Relaxed crystal structures

HfNiGe (F-43m), relaxed in r2SCANh:
{"group": "F-43m", "cell": {"a": 5.808}, "sites": [["Hf", "4a", 0, 0, 0], ["Ni", "4c", 0.25, 0.25, 0.25], ["Ge", "4b", 0.5, 0.5, 0.5]]}
